Relaxed crystal structures

FeO (I4/m), relaxed in r2SCAN+U:
{"group": "I4/m", "cell": {"a": 12.465, "c": 4.251}, "sites": [["Fe", "8h", 0.0691, 0.5988, 0], ["Fe", "8h", 0.3078, 0.803, 0], ["O", "8h", 0.1937, 0.6969, 0], ["O", "8h", 0.4236, 0.9091, 0]]}

FeO (P-1), relaxed in r2SCAN+U:
{"group": "P-1", "cell": {"a": 4.203, "b": 10.38, "c": 10.552, "alpha": 72.78, "beta": 89.26, "gamma": 89.26}, "sites": [["Fe", "2i", 0.249, 0.4831, 0.2848], ["Fe", "2i", 0.2502, 0.098, 0.4827], ["Fe", "2i", 0.2505, 0.4026, 0.5819], ["Fe", "2i", 0.2504, 0.5083, 0.9049], ["Fe", "2i", 0.2503, 0.7023, 0.5632], ["O", "2i", 0.249, 0.2947, 0.4464], ["O", "2i", 0.249, 0.4903, 0.0944], ["O", "2i", 0.251, 0.5257, 0.7141], ["O", "2i", 0.2514, 0.592, 0.4158], ["O", "2i", 0.2509, 0.903, 0.5148]]}

FeO (P2/m), relaxed in r2SCAN+U:
{"group": "P2/m", "cell": {"a": 6.84, "b": 4.252, "c": 10.785, "beta": 90.02}, "sites": [["Fe", "2m", 0.2146, 0, 0.0236], ["Fe", "2m", 0.9969, 0, 0.3194], ["Fe", "2n", 0.9621, 0.5, 0.1384], ["Fe", "1e", 0.5, 0.5, 0], ["Fe", "1f", 0, 0.5, 0.5], ["O", "2n", 0.2147, 0.5, 0.0101], ["O", "2n", 0.9983, 0.5, 0.3201], ["O", "2m", 0.9843, 0, 0.1381], ["O", "1d", 0.5, 0, 0], ["O", "1c", 0, 0, 0.5]]}

FeO (C2/m), relaxed in r2SCAN+U:
{"group": "C2/m", "cell": {"a": 17.621, "b": 4.281, "c": 6.828, "beta": 91.03}, "sites": [["Fe", "4i", 0.0846, 0, 0.0401], ["Fe", "4i", 0.3051, 0, 0.9923], ["Fe", "4i", 0.4866, 0, 0.2144], ["Fe", "2c", 0, 0, 0.5], ["O", "4i", 0.1955, 0, 0.0053], ["O", "4i", 0.4158, 0, 0.9788], ["O", "4i", 0.9941, 0, 0.2144], ["O", "2d", 0, 0.5, 0.5]]}
